Relaxed point defects in SbZn2N3 (Cmc21)

Each is one defect in a periodic cell, named by the atoms that it adds and removes. Nearby atoms may have rearranged, and its site needn't be the most stable one. Unless it was free, the lattice is the bulk crystal's, which may come from another functional.

One Zn vacancy (N36Sb12Zn23, charge -1, atomic moments summing to 0.8 μB), loosely relaxed in r2SCAN+rVV10:
71
Lattice="9.9376 0 0 0 0 -10.7936 4.9688 8.5764 -5.3968" pbc="T T T"
N 6.623 7.608 -14.158
N 9.937 7.602 -14.153
N 13.254 7.609 -14.158
Sb 4.969 6.599 -13.466
Sb 8.285 6.588 -13.451
Sb 11.592 6.591 -13.45
N 3.313 3.81 -11.468
N 6.62 3.808 -11.469
N 9.936 3.799 -11.469
N 8.161 6.612 -11.487
N 11.713 6.615 -11.488
N 4.97 6.704 -11.469
Sb 3.318 1.983 -10.756
Sb 6.621 1.98 -10.757
Sb 9.939 1.976 -10.759
Zn 4.967 4.778 -10.789
Zn 8.296 4.775 -10.783
Zn 11.578 4.779 -10.782
Zn 6.641 7.607 -10.804
Zn 13.234 7.604 -10.803
N 3.315 1.887 -8.783
N 6.633 1.884 -8.783
N 9.943 1.882 -8.782
N 4.977 4.768 -8.771
N 8.286 4.767 -8.768
N 11.603 4.768 -8.766
N 6.627 7.606 -8.75
N 9.942 7.623 -8.679
N 13.257 7.604 -8.75
Zn 1.665 0.999 -8.116
Zn 4.973 0.995 -8.1
Zn 8.285 1 -8.115
Zn 3.313 3.809 -8.077
Zn 6.638 3.808 -8.076
Zn 9.943 3.811 -8.091
Sb 4.973 6.591 -8.06
Sb 8.318 6.61 -8.087
Sb 11.564 6.608 -8.082
N 1.653 0.986 -6.056
N 4.969 1.035 -6.101
N 8.286 0.986 -6.056
N 3.298 3.811 -6.061
N 6.637 3.81 -6.06
N 9.936 3.818 -6.077
N 4.965 6.69 -6.082
N 8.265 6.686 -6.094
N 11.601 6.686 -6.089
Sb 3.345 1.967 -5.372
Sb 6.595 1.966 -5.372
Sb 9.939 2 -5.363
Zn 4.968 4.762 -5.395
Zn 8.276 4.782 -5.395
Zn 11.599 4.78 -5.394
Zn 9.932 7.548 -5.433
Zn 6.627 7.561 -5.422
Zn 13.24 7.56 -5.421
N 3.32 1.893 -3.386
N 6.628 1.888 -3.386
N 9.943 1.882 -3.385
N 4.972 4.773 -3.366
N 8.289 4.767 -3.381
N 11.591 4.771 -3.381
Zn 1.671 1.004 -2.731
Zn 4.973 0.976 -2.741
Zn 8.281 1.002 -2.731
Zn 3.306 3.807 -2.701
Zn 6.636 3.804 -2.702
Zn 9.94 3.808 -2.7
N 1.659 0.975 -0.662
N 8.281 0.974 -0.662
N 4.969 0.972 -0.647

One Sb vacancy (N36Sb11Zn24, charge -5), loosely relaxed in r2SCAN+rVV10:
71
Lattice="9.9376 0 0 0 0 -10.7936 4.9688 8.5764 -5.3968" pbc="T T T"
N 6.653 7.579 -14.162
N 13.236 7.587 -14.172
N 9.942 7.572 -14.144
Sb 4.972 6.633 -13.471
Sb 8.293 6.542 -13.428
Sb 11.594 6.55 -13.435
N 9.93 4.003 -11.63
N 4.97 6.705 -11.486
N 8.261 6.691 -11.459
N 11.62 6.712 -11.467
N 4.963 1.005 -11.414
N 3.323 3.823 -11.435
N 6.602 3.822 -11.433
Sb 3.206 1.945 -10.827
Sb 6.721 1.945 -10.823
Zn 8.363 4.675 -10.805
Zn 11.504 4.69 -10.827
Zn 4.964 4.759 -10.772
Zn 6.627 7.584 -10.798
Zn 9.938 7.555 -10.835
Zn 13.255 7.595 -10.799
N 3.328 1.886 -8.824
N 6.626 1.884 -8.82
N 8.274 4.775 -8.772
N 11.605 4.776 -8.787
N 6.619 7.597 -8.758
N 9.944 7.605 -8.76
N 13.268 7.597 -8.754
N 4.971 4.776 -8.745
Zn 1.712 0.981 -8.15
Zn 4.976 1.007 -8.156
Zn 8.25 0.987 -8.158
Zn 3.306 3.776 -8.111
Zn 6.632 3.775 -8.105
Zn 9.943 3.807 -8.116
Sb 8.274 6.596 -8.052
Sb 11.607 6.594 -8.055
Sb 4.972 6.606 -8.042
N 9.951 1.833 -7.905
N 4.969 0.977 -6.059
N 3.317 3.792 -6.081
N 6.606 3.795 -6.076
N 4.965 6.676 -6.065
N 8.271 6.684 -6.079
N 11.591 6.679 -6.082
N 1.803 0.919 -6.021
N 8.134 0.929 -6.025
N 9.927 3.944 -6.04
Sb 9.936 1.978 -5.773
Zn 13.262 7.686 -5.457
Zn 4.961 4.773 -5.383
Zn 8.266 4.781 -5.386
Zn 11.594 4.776 -5.387
Zn 9.934 7.61 -5.433
Zn 6.604 7.69 -5.45
Sb 3.33 1.973 -5.326
Sb 6.608 1.975 -5.323
N 9.951 1.877 -3.682
N 3.345 1.906 -3.354
N 6.612 1.907 -3.351
N 8.252 4.749 -3.394
N 4.974 4.792 -3.36
N 11.633 4.754 -3.394
Zn 1.569 1.101 -2.703
Zn 8.392 1.108 -2.701
Zn 9.936 3.661 -2.711
Zn 4.978 1.007 -2.649
Zn 3.324 3.815 -2.646
Zn 6.618 3.815 -2.642
N 1.733 0.925 -0.754
N 8.184 0.916 -0.761

One Sb vacancy (N36Sb11Zn24, charge -3, atomic moments summing to 1.5 μB), relaxed in r2SCAN+rVV10:
71
Lattice="9.9376 0 0 0 0 -10.7936 4.9688 8.5764 -5.3968" pbc="T T T"
N 6.642 7.594 -14.166
N 13.238 7.599 -14.169
N 9.938 7.592 -14.148
Sb 4.971 6.629 -13.464
Sb 8.283 6.573 -13.454
Sb 11.595 6.579 -13.46
N 9.936 3.974 -11.638
N 4.963 6.703 -11.481
N 8.29 6.656 -11.474
N 11.579 6.662 -11.48
N 4.967 1.007 -11.426
N 3.318 3.821 -11.448
N 6.623 3.821 -11.439
Sb 3.218 1.938 -10.821
Sb 6.712 1.938 -10.817
Zn 8.324 4.699 -10.785
Zn 11.558 4.706 -10.802
Zn 4.97 4.761 -10.773
Zn 6.64 7.562 -10.799
Zn 9.934 7.584 -10.827
Zn 13.229 7.566 -10.797
N 3.321 1.888 -8.823
N 6.626 1.889 -8.819
N 4.972 4.769 -8.754
N 8.285 4.777 -8.773
N 11.59 4.768 -8.787
N 6.621 7.585 -8.758
N 9.938 7.605 -8.754
N 13.251 7.584 -8.754
Zn 1.707 0.998 -8.148
Zn 4.973 1.029 -8.149
Zn 8.242 1.002 -8.149
Zn 3.307 3.776 -8.102
Zn 6.631 3.777 -8.098
Zn 9.933 3.812 -8.091
Sb 11.599 6.591 -8.05
Sb 4.969 6.597 -8.043
Sb 8.273 6.601 -8.042
N 9.944 1.84 -7.886
N 4.97 0.983 -6.058
N 3.316 3.796 -6.077
N 6.617 3.797 -6.073
N 4.964 6.677 -6.068
N 8.268 6.686 -6.069
N 11.597 6.686 -6.074
N 1.809 0.9 -6.017
N 8.132 0.903 -6.017
N 9.934 3.929 -6.035
Sb 9.943 1.951 -5.753
Zn 6.592 7.702 -5.464
Zn 13.272 7.693 -5.465
Zn 4.966 4.772 -5.388
Zn 8.268 4.773 -5.384
Zn 11.604 4.773 -5.384
Zn 9.932 7.613 -5.441
Sb 3.329 1.975 -5.325
Sb 6.61 1.976 -5.322
N 9.944 1.861 -3.667
N 3.336 1.908 -3.352
N 4.977 4.794 -3.363
N 8.278 4.754 -3.373
N 11.624 4.761 -3.379
N 6.614 1.91 -3.35
Zn 9.95 3.668 -2.779
Zn 4.975 1.016 -2.663
Zn 1.576 1.086 -2.711
Zn 8.375 1.088 -2.711
Zn 3.335 3.813 -2.661
Zn 6.623 3.815 -2.656
N 1.719 0.946 -0.756
N 8.208 0.937 -0.757

One Sb vacancy (N36Sb11Zn24, charge -4, atomic moments summing to 0.7 μB), loosely relaxed in r2SCAN+rVV10:
71
Lattice="9.9376 0 0 0 0 -10.7936 4.9688 8.5764 -5.3968" pbc="T T T"
N 6.641 7.591 -14.168
N 13.236 7.591 -14.171
N 9.941 7.587 -14.145
Sb 4.97 6.628 -13.466
Sb 8.281 6.569 -13.453
Sb 11.598 6.567 -13.453
N 9.935 4 -11.628
N 4.965 6.706 -11.483
N 8.282 6.678 -11.478
N 11.586 6.67 -11.477
N 4.969 1.001 -11.419
N 3.329 3.819 -11.439
N 6.606 3.82 -11.438
Sb 3.218 1.94 -10.827
Sb 6.72 1.94 -10.826
Zn 8.322 4.695 -10.808
Zn 11.55 4.686 -10.805
Zn 4.967 4.757 -10.77
Zn 6.636 7.573 -10.801
Zn 9.936 7.578 -10.827
Zn 13.232 7.57 -10.797
N 3.324 1.886 -8.824
N 6.625 1.887 -8.824
N 8.283 4.773 -8.778
N 11.601 4.771 -8.779
N 6.624 7.585 -8.759
N 9.942 7.602 -8.754
N 13.258 7.586 -8.754
N 4.974 4.772 -8.747
Zn 1.703 0.998 -8.157
Zn 4.975 1.026 -8.152
Zn 8.245 0.995 -8.158
Zn 3.31 3.775 -8.103
Zn 6.636 3.775 -8.103
Zn 9.941 3.812 -8.093
Sb 4.972 6.6 -8.042
Sb 8.276 6.591 -8.046
Sb 11.605 6.589 -8.047
N 9.942 1.837 -7.896
N 4.97 0.983 -6.057
N 3.318 3.793 -6.075
N 6.613 3.796 -6.075
N 4.965 6.678 -6.067
N 8.269 6.686 -6.074
N 11.6 6.68 -6.074
N 1.805 0.908 -6.023
N 8.13 0.907 -6.02
N 9.929 3.934 -6.025
Sb 9.936 1.965 -5.766
Zn 6.596 7.703 -5.463
Zn 13.27 7.703 -5.469
Zn 4.965 4.773 -5.388
Zn 8.268 4.778 -5.382
Zn 11.596 4.77 -5.379
Zn 9.937 7.61 -5.44
Sb 3.325 1.973 -5.325
Sb 6.613 1.976 -5.322
N 9.946 1.863 -3.674
N 3.341 1.905 -3.353
N 6.612 1.908 -3.351
N 4.973 4.794 -3.363
N 8.263 4.759 -3.38
N 11.621 4.756 -3.374
Zn 9.939 3.66 -2.755
Zn 4.978 1.011 -2.654
Zn 1.573 1.091 -2.707
Zn 8.382 1.095 -2.706
Zn 3.329 3.81 -2.649
Zn 6.618 3.813 -2.649
N 1.722 0.945 -0.752
N 8.214 0.947 -0.753

One Sb vacancy (N36Sb11Zn24, charge -2, atomic moments summing to 0.7 μB), loosely relaxed in r2SCAN+rVV10:
71
Lattice="9.9376 0 0 0 0 -10.7936 4.9688 8.5764 -5.3968" pbc="T T T"
N 6.633 7.605 -14.166
N 13.243 7.61 -14.17
N 9.94 7.597 -14.149
Sb 4.968 6.624 -13.464
Sb 8.281 6.585 -13.455
Sb 11.598 6.586 -13.46
N 9.937 3.974 -11.628
N 3.317 3.823 -11.455
N 4.96 6.702 -11.483
N 8.285 6.663 -11.477
N 11.576 6.658 -11.482
N 6.623 3.826 -11.448
Sb 3.24 1.957 -10.805
Sb 6.691 1.965 -10.799
Zn 8.326 4.71 -10.797
Zn 11.554 4.707 -10.8
Zn 4.97 4.766 -10.776
Zn 6.635 7.556 -10.799
Zn 9.932 7.583 -10.83
Zn 13.227 7.557 -10.797
N 3.318 1.886 -8.816
N 6.626 1.89 -8.812
N 4.972 4.765 -8.758
N 8.288 4.777 -8.772
N 11.592 4.765 -8.784
N 6.618 7.591 -8.754
N 9.938 7.609 -8.755
N 13.253 7.589 -8.751
Zn 1.705 1.001 -8.134
Zn 4.973 1.027 -8.139
Zn 8.236 1.002 -8.13
Zn 3.311 3.779 -8.101
Zn 6.633 3.782 -8.097
Zn 9.933 3.822 -8.098
Sb 8.275 6.603 -8.053
Sb 11.598 6.591 -8.064
Sb 4.968 6.59 -8.047
N 9.94 1.861 -7.875
N 3.316 3.793 -6.078
N 6.622 3.796 -6.072
N 4.966 6.673 -6.069
N 8.277 6.684 -6.074
N 11.593 6.69 -6.082
N 1.798 0.9 -6.006
N 8.136 0.898 -6.006
N 4.969 0.984 -6.05
N 9.939 3.921 -6.034
Sb 9.939 1.935 -5.735
Zn 6.598 7.672 -5.456
Zn 13.272 7.667 -5.46
Zn 4.968 4.768 -5.391
Zn 8.262 4.773 -5.384
Zn 11.617 4.778 -5.391
Zn 9.934 7.61 -5.436
Sb 3.325 1.975 -5.327
Sb 6.612 1.976 -5.325
N 9.942 1.871 -3.651
N 4.977 4.792 -3.368
N 8.288 4.763 -3.377
N 11.623 4.77 -3.394
N 3.331 1.906 -3.347
N 6.615 1.911 -3.347
Zn 9.958 3.682 -2.762
Zn 4.975 1.016 -2.671
Zn 1.577 1.079 -2.723
Zn 8.368 1.08 -2.726
Zn 3.333 3.817 -2.668
Zn 6.63 3.823 -2.665
N 1.763 0.907 -0.775
N 8.164 0.903 -0.778
N 4.971 0.998 -0.64

One interstitial N atom (N37Sb12Zn24, charge +1), loosely relaxed in r2SCAN+rVV10:
73
Lattice="9.9376 0 0 0 0 -10.7936 4.9688 8.5764 -5.3968" pbc="T T T"
N 13.234 7.632 -14.158
N 9.93 7.624 -14.136
N 6.558 7.707 -14.148
Sb 11.591 6.633 -13.452
Sb 4.95 6.651 -13.461
Sb 8.223 6.682 -13.381
N 3.312 3.81 -11.485
N 6.613 3.786 -11.493
N 4.948 6.697 -11.484
N 11.583 6.701 -11.475
N 9.959 3.799 -11.446
N 8.261 6.752 -11.39
Sb 6.618 1.945 -10.775
Sb 3.299 1.991 -10.754
Sb 9.92 1.957 -10.753
Zn 4.952 4.792 -10.791
Zn 8.275 4.778 -10.816
Zn 11.62 4.8 -10.767
Zn 6.575 7.605 -10.806
Zn 9.948 7.599 -10.809
Zn 13.237 7.579 -10.807
N 3.303 1.908 -8.78
N 6.613 1.863 -8.809
N 9.909 1.903 -8.786
N 8.269 4.743 -8.778
N 4.946 4.787 -8.794
N 11.61 4.791 -8.771
N 6.603 7.596 -8.759
N 9.929 7.583 -8.76
N 13.24 7.609 -8.756
Zn 6.567 3.773 -8.19
Zn 4.953 1.021 -8.122
Zn 8.269 1.024 -8.105
Zn 1.634 1.073 -8.108
Zn 3.312 3.816 -8.086
Zn 9.979 3.809 -8.146
Sb 4.947 6.598 -8.058
Sb 8.264 6.593 -8.131
Sb 11.589 6.605 -8.048
N 6.508 3.747 -6.18
N 1.633 0.992 -6.056
N 4.941 0.974 -6.069
N 3.288 3.815 -6.075
N 9.963 3.8 -6.116
N 4.951 6.7 -6.083
N 8.248 6.655 -6.13
N 11.565 6.707 -6.072
N 8.267 0.989 -6.04
Zn 8.212 4.682 -5.915
Sb 3.292 1.991 -5.371
Sb 6.588 1.959 -5.369
Sb 9.927 1.992 -5.354
Zn 4.935 4.787 -5.423
Zn 11.586 4.791 -5.401
Zn 9.888 7.542 -5.399
Zn 6.615 7.563 -5.411
Zn 13.231 7.575 -5.421
N 7.938 3.901 -3.89
N 6.546 1.747 -3.387
N 9.988 1.825 -3.376
N 3.309 1.903 -3.39
N 8.756 4.539 -3.353
N 4.996 4.828 -3.409
N 11.702 4.817 -3.392
Zn 1.698 0.946 -2.714
Zn 4.888 0.92 -2.7
Zn 8.288 1.01 -2.738
Zn 3.368 3.818 -2.698
Zn 6.242 3.571 -2.613
Zn 10.413 3.599 -2.556
N 1.653 0.97 -0.655
N 4.938 0.956 -0.651
N 8.276 0.968 -0.683

One interstitial N atom (N37Sb12Zn24, charge +3), loosely relaxed in r2SCAN+rVV10:
73
Lattice="9.9376 0 0 0 0 -10.7936 4.9688 8.5764 -5.3968" pbc="T T T"
N 6.667 7.643 -14.202
N 9.941 7.623 -14.166
N 13.211 7.693 -14.196
N 4.584 4.964 -13.881
Sb 8.312 6.612 -13.452
Sb 11.575 6.629 -13.457
Sb 4.969 7.193 -13.274
N 3.308 3.809 -11.452
N 6.655 3.806 -11.484
N 9.957 3.822 -11.501
N 8.298 6.693 -11.486
N 11.609 6.698 -11.488
N 4.988 6.753 -11.387
Sb 3.347 1.957 -10.762
Sb 6.634 1.964 -10.774
Sb 9.961 1.998 -10.779
Zn 4.989 4.752 -10.817
Zn 8.316 4.789 -10.778
Zn 11.575 4.801 -10.764
Zn 6.717 7.613 -10.759
Zn 9.952 7.587 -10.815
Zn 13.193 7.607 -10.754
N 3.366 1.906 -8.793
N 6.611 1.909 -8.806
N 9.968 1.886 -8.797
N 5.003 4.787 -8.802
N 8.336 4.781 -8.787
N 11.618 4.786 -8.777
N 6.672 7.615 -8.752
N 9.964 7.617 -8.768
N 13.26 7.614 -8.75
Zn 3.326 3.822 -8.153
Zn 6.687 3.824 -8.179
Zn 4.991 1.012 -8.106
Zn 1.722 1.138 -8.108
Zn 8.265 1.163 -8.118
Zn 9.979 3.816 -8.092
Sb 4.996 6.628 -8.13
Sb 8.328 6.596 -8.061
Sb 11.602 6.602 -8.055
N 6.725 3.779 -6.157
N 1.684 0.985 -6.067
N 4.991 0.982 -6.053
N 8.315 0.975 -6.075
N 3.315 3.809 -6.105
N 9.972 3.814 -6.087
N 4.99 6.674 -6.135
N 8.3 6.703 -6.086
N 11.614 6.711 -6.081
Zn 5.03 4.706 -5.906
Zn 6.635 7.576 -5.48
Zn 13.283 7.577 -5.475
Sb 3.34 1.992 -5.373
Sb 6.655 1.976 -5.391
Sb 9.964 2.002 -5.367
Zn 8.328 4.789 -5.448
Zn 11.611 4.796 -5.443
Zn 9.953 7.585 -5.433
N 5.366 4.413 -3.709
N 6.677 1.841 -3.41
N 3.326 1.882 -3.393
N 9.972 1.901 -3.389
N 8.33 4.808 -3.426
N 11.597 4.818 -3.425
Zn 1.669 0.971 -2.725
Zn 4.992 1.005 -2.738
Zn 8.346 0.967 -2.722
Zn 9.966 3.81 -2.71
Zn 7.087 3.576 -2.576
Zn 2.899 3.606 -2.549
N 1.678 0.985 -0.668
N 4.988 0.974 -0.688
N 8.308 0.985 -0.67

One interstitial N atom (N37Sb12Zn24, charge -1), loosely relaxed in r2SCAN+rVV10:
73
Lattice="9.9376 0 0 0 0 -10.7936 4.9688 8.5764 -5.3968" pbc="T T T"
N 6.458 7.638 -14.092
N 13.268 7.576 -14.101
N 10.189 7.707 -13.99
Sb 8.331 6.754 -13.799
Sb 4.95 6.55 -13.379
Sb 11.658 6.554 -13.344
N 8.289 6.776 -11.726
N 6.639 3.915 -11.479
N 9.93 3.873 -11.473
N 8.277 1.014 -11.422
N 3.305 3.621 -11.391
N 4.932 6.638 -11.402
N 11.637 6.63 -11.367
Zn 8.293 4.922 -10.899
Zn 6.653 7.521 -10.892
Zn 9.913 7.536 -10.892
Sb 6.665 2.107 -10.755
Sb 9.922 2.055 -10.762
Zn 4.901 4.706 -10.756
Zn 13.258 7.592 -10.76
Sb 3.32 1.738 -10.736
Zn 11.649 4.692 -10.743
N 6.67 1.947 -8.781
N 9.928 1.922 -8.783
N 8.274 4.809 -8.829
N 6.616 7.588 -8.799
N 9.964 7.627 -8.784
N 3.322 1.814 -8.742
N 4.95 4.748 -8.74
N 11.605 4.748 -8.73
N 13.256 7.622 -8.715
Zn 1.621 1.009 -8.089
Zn 8.292 0.988 -8.128
Zn 5.035 1.07 -8.059
Zn 3.309 3.753 -8.075
Zn 6.642 3.841 -8.088
Zn 9.913 3.826 -8.096
Sb 4.969 6.579 -8.059
Sb 8.292 6.615 -8.076
Sb 11.597 6.586 -8.068
N 8.273 0.972 -6.055
N 6.57 3.786 -6.08
N 9.928 3.801 -6.08
N 7.923 6.527 -6.085
N 4.848 6.648 -6.086
N 11.603 6.635 -6.094
N 1.637 0.964 -6.031
N 4.976 0.972 -6.014
N 3.286 3.771 -6.05
Sb 9.929 1.982 -5.358
Zn 8.242 4.662 -5.39
Zn 4.928 4.754 -5.359
Zn 11.583 4.752 -5.351
Zn 13.209 7.599 -5.378
Sb 3.305 1.953 -5.335
Sb 6.62 1.979 -5.345
Zn 6.319 7.687 -5.327
N 8.457 7.477 -5.158
Zn 10.342 7.801 -5.223
N 3.316 1.831 -3.361
N 6.658 1.923 -3.372
N 9.929 1.908 -3.384
N 8.303 4.815 -3.41
N 4.946 4.737 -3.34
N 11.629 4.75 -3.331
Zn 1.627 0.983 -2.733
Zn 5.017 1.018 -2.718
Zn 8.292 1.02 -2.688
Zn 9.923 3.843 -2.694
Zn 6.669 3.865 -2.701
Zn 3.318 3.731 -2.609
N 1.539 0.98 -0.694
N 5.119 1.043 -0.687

One interstitial N atom (N37Sb12Zn24, charge -3), loosely relaxed in r2SCAN+rVV10:
73
Lattice="9.9376 0 0 0 0 -10.7936 4.9688 8.5764 -5.3968" pbc="T T T"
N 8.286 8.287 -15.307
N 13.251 7.538 -14.081
N 6.331 7.606 -13.987
N 10.236 7.601 -13.985
Sb 8.286 6.938 -13.72
Sb 4.899 6.497 -13.328
Sb 11.666 6.492 -13.328
N 8.276 6.817 -11.66
N 6.621 3.863 -11.513
N 9.935 3.864 -11.515
N 3.308 3.561 -11.33
N 4.901 6.593 -11.342
N 11.656 6.591 -11.343
Zn 8.279 4.883 -10.994
Zn 6.605 7.542 -10.893
Zn 9.951 7.542 -10.901
Sb 6.628 2.037 -10.802
Sb 9.927 2.038 -10.8
Zn 4.895 4.655 -10.723
Zn 11.66 4.655 -10.722
Zn 13.247 7.578 -10.728
Sb 3.309 1.66 -10.557
N 8.283 4.737 -8.976
N 6.642 1.922 -8.816
N 9.914 1.923 -8.814
N 6.607 7.625 -8.827
N 9.965 7.627 -8.832
N 4.981 4.797 -8.708
N 11.588 4.794 -8.707
N 13.253 7.628 -8.684
N 3.307 2.04 -8.569
Zn 8.278 0.962 -8.171
Sb 8.286 6.554 -8.237
Zn 1.622 1.008 -8.117
Zn 4.996 1.003 -8.127
Zn 6.663 3.826 -8.125
Zn 9.904 3.826 -8.123
Zn 3.317 3.893 -8.009
Sb 4.994 6.623 -8.027
Sb 11.572 6.622 -8.03
N 8.282 6.527 -6.333
N 8.277 0.963 -6.075
N 6.614 3.813 -6.097
N 9.94 3.813 -6.094
N 1.627 0.985 -6.037
N 4.987 0.986 -6.045
N 3.308 3.847 -5.991
N 4.972 6.704 -6.046
N 11.583 6.706 -6.048
Sb 3.309 1.986 -5.387
Sb 6.63 1.997 -5.379
Sb 9.922 1.998 -5.376
Zn 8.278 4.789 -5.427
Zn 6.664 7.59 -5.424
Zn 9.898 7.593 -5.427
Zn 13.246 7.579 -5.353
Zn 4.975 4.791 -5.33
Zn 11.582 4.794 -5.331
N 3.314 1.82 -3.422
N 6.66 1.94 -3.405
N 9.905 1.938 -3.403
N 8.285 4.978 -3.43
N 4.918 4.691 -3.314
N 11.652 4.687 -3.316
Zn 1.634 1.032 -2.74
Zn 4.995 1.031 -2.745
Zn 8.282 1.027 -2.699
Zn 6.694 3.903 -2.737
Zn 9.877 3.899 -2.737
Zn 3.315 3.659 -2.552
N 1.543 1.025 -0.742
N 5.075 1.029 -0.748
N 8.277 0.995 -0.646

One interstitial N atom (N37Sb12Zn24, charge +2, atomic moments summing to 0.7 μB), loosely relaxed in r2SCAN+rVV10:
73
Lattice="9.9376 0 0 0 0 -10.7936 4.9688 8.5764 -5.3968" pbc="T T T"
N 6.604 7.622 -14.185
N 13.258 7.595 -14.165
N 9.978 7.656 -14.181
Sb 4.958 6.592 -13.454
Sb 11.612 6.603 -13.455
Sb 8.299 6.955 -13.335
N 3.302 3.798 -11.493
N 6.604 3.781 -11.484
N 4.958 6.675 -11.486
N 11.58 6.675 -11.486
N 9.946 3.779 -11.439
N 8.263 6.718 -11.405
Sb 6.618 1.936 -10.78
Sb 9.922 1.932 -10.76
Sb 3.296 1.974 -10.776
Zn 8.27 4.736 -10.812
Zn 4.941 4.767 -10.782
Zn 11.608 4.769 -10.773
Zn 6.56 7.593 -10.778
Zn 9.975 7.584 -10.783
Zn 13.237 7.55 -10.804
N 3.304 1.877 -8.796
N 6.643 1.873 -8.81
N 9.909 1.873 -8.789
N 4.95 4.764 -8.789
N 8.275 4.753 -8.788
N 11.604 4.764 -8.777
N 6.603 7.594 -8.754
N 9.937 7.583 -8.76
N 13.242 7.59 -8.759
Zn 6.588 3.784 -8.176
Zn 8.274 0.984 -8.113
Zn 1.628 1.08 -8.117
Zn 4.986 1.086 -8.125
Zn 3.309 3.798 -8.092
Zn 9.964 3.792 -8.149
Sb 4.95 6.578 -8.062
Sb 8.268 6.596 -8.125
Sb 11.594 6.581 -8.057
N 6.529 3.747 -6.159
N 1.628 0.969 -6.066
N 4.947 0.958 -6.074
N 8.265 0.954 -6.052
N 3.281 3.791 -6.085
N 9.943 3.783 -6.107
N 8.265 6.646 -6.127
N 4.957 6.672 -6.087
N 11.575 6.681 -6.083
Zn 8.222 4.678 -5.863
Zn 6.619 7.548 -5.465
Zn 9.912 7.551 -5.462
Sb 6.608 1.949 -5.383
Sb 3.292 1.97 -5.372
Sb 9.908 1.969 -5.366
Zn 4.928 4.759 -5.432
Zn 11.577 4.766 -5.419
Zn 13.237 7.549 -5.435
N 7.924 4.274 -3.758
N 6.574 1.796 -3.403
N 3.298 1.879 -3.395
N 9.941 1.86 -3.389
N 4.965 4.783 -3.414
N 11.654 4.791 -3.407
N 8.704 4.918 -3.138
Zn 4.912 0.934 -2.723
Zn 1.66 0.961 -2.729
Zn 8.275 0.983 -2.735
Zn 3.326 3.787 -2.705
Zn 6.244 3.566 -2.599
Zn 10.325 3.623 -2.563
N 8.272 0.949 -0.681
N 1.648 0.954 -0.668
N 4.945 0.957 -0.671

One interstitial N atom (N37Sb12Zn24, charge -2, atomic moments summing to 0.8 μB), loosely relaxed in r2SCAN+rVV10:
73
Lattice="9.9376 0 0 0 0 -10.7936 4.9688 8.5764 -5.3968" pbc="T T T"
N 8.308 8.271 -15.269
N 13.245 7.559 -14.108
N 6.372 7.615 -14.042
N 10.192 7.63 -14.008
Sb 8.285 6.875 -13.668
Sb 4.9 6.515 -13.379
Sb 11.656 6.518 -13.368
N 8.275 6.794 -11.631
N 9.941 3.84 -11.509
N 6.62 3.851 -11.504
N 3.309 3.598 -11.352
N 4.911 6.614 -11.396
N 11.639 6.611 -11.385
Zn 8.285 4.858 -10.964
Zn 6.602 7.55 -10.889
Zn 9.947 7.55 -10.884
Sb 6.635 2.029 -10.788
Sb 9.928 2.02 -10.785
Zn 13.245 7.582 -10.761
Zn 4.907 4.681 -10.741
Zn 11.649 4.675 -10.739
Sb 3.316 1.724 -10.575
N 8.288 4.742 -8.947
N 6.649 1.922 -8.805
N 9.922 1.916 -8.803
N 6.602 7.628 -8.823
N 9.953 7.624 -8.814
N 4.983 4.798 -8.726
N 11.591 4.788 -8.724
N 13.249 7.627 -8.711
N 3.319 2.029 -8.588
Zn 8.282 0.975 -8.152
Sb 8.272 6.562 -8.221
Zn 1.633 1.024 -8.103
Zn 5.006 1.033 -8.093
Zn 6.66 3.826 -8.119
Zn 9.913 3.822 -8.116
Zn 3.321 3.89 -8.019
Sb 4.982 6.622 -8.042
Sb 11.576 6.616 -8.049
N 8.253 6.553 -6.3
N 8.277 0.97 -6.067
N 6.611 3.811 -6.094
N 9.936 3.813 -6.089
N 4.97 6.703 -6.06
N 11.58 6.696 -6.066
N 1.632 0.986 -6.036
N 4.983 0.986 -6.03
N 3.307 3.842 -6.003
Sb 3.307 1.99 -5.371
Sb 6.629 1.997 -5.366
Sb 9.925 1.997 -5.368
Zn 8.273 4.78 -5.424
Zn 6.654 7.564 -5.42
Zn 9.912 7.574 -5.443
Zn 13.24 7.579 -5.378
Zn 4.973 4.785 -5.345
Zn 11.581 4.785 -5.346
N 3.31 1.833 -3.402
N 6.651 1.929 -3.391
N 9.917 1.926 -3.391
N 8.286 4.947 -3.422
N 4.926 4.7 -3.329
N 11.638 4.708 -3.33
Zn 1.641 1.024 -2.718
Zn 4.987 1.028 -2.726
Zn 8.283 1.024 -2.702
Zn 6.684 3.884 -2.724
Zn 9.887 3.878 -2.728
Zn 3.31 3.686 -2.569
N 1.573 0.986 -0.695
N 5.059 1.006 -0.708
N 8.28 0.988 -0.649
